Relaxed structures from a DFT study of GeH4 adsorbed on bare RuAl(110)

They can include metastable forms and reference structures, such as a clean host or a free molecule. Learned potentials proposed many of the starting structures, and made any amorphous part.

A slab (Al32GeH4Ru32), relaxed in r2SCAN+rVV10 with the first 32 atoms held:
69
Lattice="11.9071 0 0 -5.9535 8.4196 0 0 0 23" pbc="T T F"
Al 1.488 0 5
Al 4.465 0 5
Al 7.442 0 5
Al 10.419 0 5
Ru 0 2.105 5
Ru 2.977 2.105 5
Ru 5.954 2.105 5
Ru 8.93 2.105 5
Al -1.488 4.21 5
Al 1.488 4.21 5
Al 4.465 4.21 5
Al 7.442 4.21 5
Ru -2.977 6.315 5
Ru 0 6.315 5
Ru 2.977 6.315 5
Ru 5.954 6.315 5
Ru 0 0 7.105
Ru 2.977 0 7.105
Ru 5.954 0 7.105
Ru 8.93 0 7.105
Al -1.488 2.105 7.105
Al 1.488 2.105 7.105
Al 4.465 2.105 7.105
Al 7.442 2.105 7.105
Ru -2.977 4.21 7.105
Ru 0 4.21 7.105
Ru 2.977 4.21 7.105
Ru 5.954 4.21 7.105
Al -4.465 6.315 7.105
Al -1.488 6.315 7.105
Al 1.488 6.315 7.105
Al 4.465 6.315 7.105
Al 1.509 0.001 9.188
Al 7.421 0.003 9.188
Ru 0 2.102 9.193
Ru 2.977 2.11 9.185
Ru 5.952 2.109 9.186
Ru 8.931 2.104 9.194
Al -1.488 4.214 9.182
Al 1.488 4.209 9.19
Al 4.465 4.21 9.18
Al 7.443 4.209 9.19
Ru -2.976 6.312 9.194
Ru 0 6.311 9.194
Ru 2.975 6.318 9.196
Ru 5.955 6.316 9.197
Al -1.488 8.417 9.196
Al 4.466 8.418 9.226
Al 1.492 2.123 11.278
Al 4.466 2.078 11.276
Al 7.435 2.126 11.278
Al 10.421 2.09 11.267
Ru -2.96 4.2 11.276
Ru -0.015 4.205 11.278
Ru 2.996 4.201 11.276
Ru 5.933 4.205 11.273
Al -1.489 6.326 11.292
Al 1.491 6.281 11.287
Al 4.463 6.319 11.266
Al 7.443 6.277 11.288
Ru -2.983 8.418 11.333
Ru 0.007 8.418 11.335
Ru 8.898 0.003 11.399
Ru -5.921 8.415 11.402
H -4.488 8.07 12.372
H 1.512 8.076 12.372
Ge 4.462 8.356 13.359
H 10.44 1.127 14.34
H 4.439 7.121 14.288

A slab (Al32GeH4Ru32), relaxed in r2SCAN+rVV10 with the first 32 atoms held:
69
Lattice="11.9071 0 0 -5.9535 8.4196 0 0 0 23" pbc="T T F"
Al 1.488 0 5
Al 4.465 0 5
Al 7.442 0 5
Al 10.419 0 5
Ru 0 2.105 5
Ru 2.977 2.105 5
Ru 5.954 2.105 5
Ru 8.93 2.105 5
Al -1.488 4.21 5
Al 1.488 4.21 5
Al 4.465 4.21 5
Al 7.442 4.21 5
Ru -2.977 6.315 5
Ru 0 6.315 5
Ru 2.977 6.315 5
Ru 5.954 6.315 5
Ru 0 0 7.105
Ru 2.977 0 7.105
Ru 5.954 0 7.105
Ru 8.93 0 7.105
Al -1.488 2.105 7.105
Al 1.488 2.105 7.105
Al 4.465 2.105 7.105
Al 7.442 2.105 7.105
Ru -2.977 4.21 7.105
Ru 0 4.21 7.105
Ru 2.977 4.21 7.105
Ru 5.954 4.21 7.105
Al -4.465 6.315 7.105
Al -1.488 6.315 7.105
Al 1.488 6.315 7.105
Al 4.465 6.315 7.105
Al 4.465 0.002 9.196
Al 10.418 0.001 9.226
Ru 0.001 2.101 9.196
Ru 2.976 2.108 9.194
Ru 5.953 2.107 9.194
Ru 8.929 2.103 9.197
Al -1.488 4.21 9.179
Al 1.489 4.21 9.191
Al 4.465 4.205 9.182
Al 7.441 4.21 9.191
Ru -2.976 6.31 9.186
Ru 0 6.31 9.186
Ru 2.976 6.317 9.193
Ru 5.953 6.315 9.194
Al -4.445 8.417 9.188
Al 1.469 8.418 9.188
Ru 2.969 0.001 11.334
Ru 5.963 0 11.332
Al 1.485 2.137 11.287
Al 4.466 2.09 11.291
Al 7.442 2.142 11.288
Al 10.42 2.099 11.266
Ru -2.955 4.214 11.273
Ru -0.02 4.217 11.277
Ru 2.992 4.212 11.278
Ru 5.936 4.218 11.276
Al -1.489 6.342 11.276
Al 1.486 6.294 11.278
Al 4.462 6.328 11.267
Al 7.447 6.292 11.279
Ru 8.898 0.002 11.401
Ru -5.924 8.416 11.399
H 1.463 0.341 12.369
H 7.466 0.352 12.372
Ge 10.421 0.06 13.36
H 10.439 1.292 14.294
H 4.445 7.286 14.339

A slab (Al32GeH4Ru32), relaxed in r2SCAN+rVV10 with the first 32 atoms held:
69
Lattice="11.9071 0 0 -5.9535 8.4196 0 0 0 23" pbc="T T F"
Al 1.488 0 5
Al 4.465 0 5
Al 7.442 0 5
Al 10.419 0 5
Ru 0 2.105 5
Ru 2.977 2.105 5
Ru 5.954 2.105 5
Ru 8.93 2.105 5
Al -1.488 4.21 5
Al 1.488 4.21 5
Al 4.465 4.21 5
Al 7.442 4.21 5
Ru -2.977 6.315 5
Ru 0 6.315 5
Ru 2.977 6.315 5
Ru 5.954 6.315 5
Ru 0 0 7.105
Ru 2.977 0 7.105
Ru 5.954 0 7.105
Ru 8.93 0 7.105
Al -1.488 2.105 7.105
Al 1.488 2.105 7.105
Al 4.465 2.105 7.105
Al 7.442 2.105 7.105
Ru -2.977 4.21 7.105
Ru 0 4.21 7.105
Ru 2.977 4.21 7.105
Ru 5.954 4.21 7.105
Al -4.465 6.315 7.105
Al -1.488 6.315 7.105
Al 1.488 6.315 7.105
Al 4.465 6.315 7.105
Al 1.488 0.003 9.195
Al 4.445 -0.001 9.188
Al 7.441 0.002 9.226
Ru 0 2.109 9.194
Ru 2.976 2.108 9.194
Ru 5.952 2.104 9.197
Ru 8.932 2.102 9.196
Al -1.488 4.211 9.19
Al 1.488 4.206 9.182
Al 4.464 4.211 9.19
Al 7.443 4.21 9.18
Ru -2.977 6.311 9.185
Ru 0 6.318 9.193
Ru 2.976 6.316 9.194
Ru 5.955 6.311 9.185
Al 4.486 8.417 9.188
Ru 2.981 0.002 11.333
Ru 11.902 0.001 11.335
Al -1.49 2.139 11.287
Al 1.488 2.095 11.291
Al 4.463 2.142 11.288
Al 7.445 2.101 11.266
Ru 0.014 4.217 11.278
Ru 2.96 4.22 11.276
Ru 5.974 4.214 11.272
Ru 8.912 4.219 11.277
Al -4.466 6.34 11.276
Al -1.493 6.299 11.278
Al 1.486 6.331 11.268
Al 4.472 6.294 11.278
Ru 5.922 0.006 11.402
Ru 3.009 8.417 11.399
H 10.396 0.349 12.37
H 4.487 0.357 12.369
Ge 7.446 0.073 13.36
H 7.47 1.306 14.29
H 1.465 7.3 14.34

A slab (Al32GeH4Ru32), relaxed in r2SCAN+rVV10 with the first 32 atoms held:
69
Lattice="11.9071 0 0 -5.9535 8.4196 0 0 0 23" pbc="T T F"
Al 1.488 0 5
Al 4.465 0 5
Al 7.442 0 5
Al 10.419 0 5
Ru 0 2.105 5
Ru 2.977 2.105 5
Ru 5.954 2.105 5
Ru 8.93 2.105 5
Al -1.488 4.21 5
Al 1.488 4.21 5
Al 4.465 4.21 5
Al 7.442 4.21 5
Ru -2.977 6.315 5
Ru 0 6.315 5
Ru 2.977 6.315 5
Ru 5.954 6.315 5
Ru 0 0 7.105
Ru 2.977 0 7.105
Ru 5.954 0 7.105
Ru 8.93 0 7.105
Al -1.488 2.105 7.105
Al 1.488 2.105 7.105
Al 4.465 2.105 7.105
Al 7.442 2.105 7.105
Ru -2.977 4.21 7.105
Ru 0 4.21 7.105
Ru 2.977 4.21 7.105
Ru 5.954 4.21 7.105
Al -4.465 6.315 7.105
Al -1.488 6.315 7.105
Al 1.488 6.315 7.105
Al 4.465 6.315 7.105
Al 1.467 0.003 9.188
Al 7.462 0.001 9.188
Ru -0.001 2.109 9.186
Ru 2.977 2.104 9.194
Ru 5.954 2.102 9.193
Ru 8.931 2.109 9.185
Al -1.489 4.209 9.18
Al 1.49 4.209 9.19
Al 4.466 4.213 9.182
Al 7.442 4.209 9.19
Ru -2.979 6.318 9.196
Ru 0.002 6.316 9.197
Ru 2.978 6.312 9.194
Ru 5.954 6.311 9.194
Al -1.487 8.418 9.226
Al 4.466 8.417 9.195
Al 1.482 2.126 11.279
Al 4.468 2.088 11.268
Al 7.445 2.122 11.278
Al 10.419 2.079 11.276
Ru -2.959 4.201 11.277
Ru -0.02 4.205 11.272
Ru 2.994 4.199 11.276
Ru 5.939 4.204 11.278
Al -1.49 6.318 11.266
Al 1.491 6.277 11.288
Al 4.464 6.326 11.291
Al 7.444 6.281 11.287
Ru -5.948 8.418 11.335
Ru 2.971 8.419 11.333
Ru 2.945 0.003 11.399
Ru 0.033 8.414 11.402
H -4.443 8.075 12.37
H 1.467 8.066 12.37
Ge -1.491 8.35 13.359
H 4.49 1.123 14.338
H -1.52 7.117 14.29

A slab (Al32GeH4Ru32), relaxed in rev-vdW-DF2 with the first 32 atoms held:
69
Lattice="11.9714 0 0 -5.9857 8.465 0 0 0 23.1242" pbc="T T F"
Al 1.496 0 5.027
Al 4.489 0 5.027
Al 7.482 0 5.027
Al 10.475 0 5.027
Ru 0 2.116 5.027
Ru 2.993 2.116 5.027
Ru 5.986 2.116 5.027
Ru 8.978 2.116 5.027
Al -1.496 4.233 5.027
Al 1.496 4.233 5.027
Al 4.489 4.233 5.027
Al 7.482 4.233 5.027
Ru -2.993 6.349 5.027
Ru 0 6.349 5.027
Ru 2.993 6.349 5.027
Ru 5.986 6.349 5.027
Ru 0 0 7.143
Ru 2.993 0 7.143
Ru 5.986 0 7.143
Ru 8.978 0 7.143
Al -1.496 2.116 7.143
Al 1.496 2.116 7.143
Al 4.489 2.116 7.143
Al 7.482 2.116 7.143
Ru -2.993 4.233 7.143
Ru 0 4.233 7.143
Ru 2.993 4.233 7.143
Ru 5.986 4.233 7.143
Al -4.489 6.349 7.143
Al -1.496 6.349 7.143
Al 1.496 6.349 7.143
Al 4.489 6.349 7.143
Al 1.511 0 9.239
Al 7.467 0.001 9.239
Ru 0.001 2.111 9.239
Ru 2.993 2.117 9.235
Ru 5.985 2.117 9.236
Ru 8.979 2.112 9.239
Al -1.496 4.235 9.221
Al 1.496 4.23 9.232
Al 4.488 4.23 9.219
Al 7.483 4.23 9.232
Ru -2.992 6.347 9.243
Ru 0 6.346 9.243
Ru 2.991 6.353 9.242
Ru 5.987 6.351 9.242
Al -1.496 8.462 9.244
Al 4.49 8.463 9.276
Al 10.476 2.11 11.338
Ru -2.972 4.231 11.312
Ru -0.018 4.235 11.315
Ru 3.015 4.218 11.314
Ru 5.962 4.222 11.31
Al 4.488 6.346 11.339
Ru 2.972 0 11.375
Al 1.491 2.141 11.361
Al 4.491 2.078 11.367
Al 7.485 2.144 11.363
Al 1.508 6.308 11.368
Al 7.474 6.305 11.37
Al -1.498 6.373 11.383
Ru 0.021 8.463 11.376
Ru 8.952 0.004 11.456
Ru -5.958 8.463 11.456
H 1.53 8.151 12.449
H -4.526 8.142 12.451
Ge 4.488 8.414 13.444
H 10.497 1.156 14.43
H 4.466 7.167 14.383

A slab (Al32GeH4Ru32), relaxed in vdW-DF2 with the first 32 atoms held:
69
Lattice="12.2309 0 0 -6.1155 8.6486 0 0 0 23.6256" pbc="T T F"
Al 1.528 0 5.136
Al 4.586 0 5.136
Al 7.644 0 5.136
Al 10.702 0 5.136
Ru 0 2.162 5.136
Ru 3.058 2.162 5.136
Ru 6.116 2.162 5.136
Ru 9.173 2.162 5.136
Al -1.529 4.324 5.136
Al 1.529 4.324 5.136
Al 4.586 4.324 5.136
Al 7.644 4.324 5.136
Ru -3.058 6.487 5.136
Ru 0 6.487 5.136
Ru 3.058 6.487 5.136
Ru 6.116 6.487 5.136
Ru 0 0 7.298
Ru 3.058 0 7.298
Ru 6.116 0 7.298
Ru 9.173 0 7.298
Al -1.528 2.162 7.298
Al 1.529 2.162 7.298
Al 4.586 2.162 7.298
Al 7.644 2.162 7.298
Ru -3.058 4.324 7.298
Ru 0 4.324 7.298
Ru 3.058 4.324 7.298
Ru 6.116 4.324 7.298
Al -4.586 6.487 7.298
Al -1.528 6.487 7.298
Al 1.529 6.487 7.298
Al 4.586 6.487 7.298
Al 1.546 0.002 9.44
Al 7.627 0.002 9.44
Ru 0.002 2.15 9.433
Ru 3.058 2.162 9.429
Ru 6.114 2.161 9.43
Ru 9.172 2.151 9.432
Al -1.528 4.328 9.42
Al 1.528 4.32 9.43
Al 4.586 4.323 9.418
Al 7.646 4.32 9.43
Ru -3.057 6.487 9.442
Ru 0.001 6.486 9.442
Ru 3.054 6.497 9.44
Ru 6.12 6.496 9.439
Al -1.529 8.645 9.445
Al 4.587 8.645 9.492
Ru 3.037 0.007 11.628
Ru 6.136 0.003 11.63
Al 4.589 2.119 11.607
Al -1.527 2.165 11.554
Al 1.521 2.19 11.595
Al 7.65 2.192 11.596
Ru -3.036 4.322 11.562
Ru -0.02 4.327 11.564
Ru 3.08 4.304 11.562
Ru 6.092 4.308 11.558
Al 1.542 6.429 11.6
Al 7.636 6.426 11.601
Al -1.531 6.513 11.626
Al 4.586 6.467 11.555
Ru 0.019 0 11.742
Ru 9.156 0.006 11.74
H -4.612 8.156 12.665
H 1.552 8.163 12.664
Ge 4.584 8.582 13.794
H 4.565 7.333 14.74
H 10.718 1.144 14.788

A slab (Al32GeH4Ru32), relaxed in RPBE with the first 32 atoms held:
69
Lattice="12.0857 0 0 -6.0428 8.5458 0 0 0 23.345" pbc="T T F"
Al 1.51 0 5.075
Al 4.532 0 5.075
Al 7.554 0 5.075
Al 10.575 0 5.075
Ru 0 2.137 5.075
Ru 3.022 2.137 5.075
Ru 6.043 2.137 5.075
Ru 9.064 2.137 5.075
Al -1.51 4.273 5.075
Al 1.51 4.273 5.075
Al 4.532 4.273 5.075
Al 7.554 4.273 5.075
Ru -3.022 6.41 5.075
Ru 0 6.41 5.075
Ru 3.022 6.41 5.075
Ru 6.043 6.41 5.075
Ru 0 0 7.212
Ru 3.022 0 7.212
Ru 6.043 0 7.212
Ru 9.064 0 7.212
Al -1.51 2.137 7.212
Al 1.51 2.137 7.212
Al 4.532 2.137 7.212
Al 7.554 2.137 7.212
Ru -3.022 4.273 7.212
Ru 0 4.273 7.212
Ru 3.022 4.273 7.212
Ru 6.043 4.273 7.212
Al -4.532 6.41 7.212
Al -1.51 6.41 7.212
Al 1.51 6.41 7.212
Al 4.532 6.41 7.212
Al 1.526 0.001 9.332
Al 7.538 0.003 9.332
Ru 0 2.133 9.323
Ru 3.021 2.139 9.318
Ru 6.043 2.139 9.318
Ru 9.066 2.134 9.323
Al -1.51 4.277 9.318
Al 1.51 4.272 9.326
Al 4.531 4.271 9.316
Al 7.555 4.272 9.326
Ru -3.021 6.408 9.325
Ru 0.001 6.407 9.326
Ru 3.02 6.414 9.326
Ru 6.043 6.412 9.326
Al -1.51 8.544 9.338
Al 4.533 8.545 9.368
Al 4.533 2.101 11.447
Al 10.577 2.128 11.432
Al 1.507 2.157 11.445
Al 7.555 2.159 11.446
Ru -3.003 4.271 11.431
Ru -0.016 4.275 11.434
Ru 3.041 4.261 11.432
Ru 6.021 4.265 11.428
Al 4.531 6.411 11.431
Ru 3.001 0 11.494
Al -1.512 6.433 11.462
Al 1.521 6.376 11.452
Al 7.547 6.373 11.454
Ru 0.02 8.544 11.495
Ru 9.039 0.004 11.578
Ru -6.017 8.543 11.579
H 1.546 8.217 12.549
H -4.566 8.211 12.55
Ge 4.53 8.491 13.582
H 4.508 7.249 14.534
H 10.595 1.149 14.579
